Relaxed crystal structures

Zr36F (P-3m1), no spin, relaxed in r2SCAN:
{"group": "P-3m1", "cell": {"a": 9.754, "c": 10.341}, "sites": [["F", "1a", 0, 0, 0], ["Zr", "6i", 0.1148, 0.8852, 0.1304], ["Zr", "6i", 0.4435, 0.5565, 0.1272], ["Zr", "6i", 0.7775, 0.2225, 0.1253], ["Zr", "6i", 0.1114, 0.8886, 0.6267], ["Zr", "6i", 0.4448, 0.5552, 0.6266], ["Zr", "6i", 0.777, 0.223, 0.6226]]}

Zr18N (P-3m1), no spin, relaxed in r2SCAN:
{"group": "P-3m1", "cell": {"a": 9.772, "c": 5.162}, "sites": [["N", "1a", 0, 0, 0], ["Zr", "6i", 0.1093, 0.8907, 0.2488], ["Zr", "6i", 0.4446, 0.5554, 0.2514], ["Zr", "6i", 0.777, 0.223, 0.2544]]}

Zr36N2F (P-3m1), no spin, relaxed in r2SCAN:
{"group": "P-3m1", "cell": {"a": 9.779, "c": 10.383}, "sites": [["F", "1a", 0, 0, 0], ["N", "2c", 0, 0, 0.2543], ["Zr", "6i", 0.1123, 0.8877, 0.131], ["Zr", "6i", 0.4438, 0.5562, 0.1272], ["Zr", "6i", 0.7768, 0.2232, 0.1246], ["Zr", "6i", 0.1094, 0.8906, 0.6261], ["Zr", "6i", 0.4449, 0.5551, 0.6253], ["Zr", "6i", 0.7766, 0.2234, 0.6207]]}
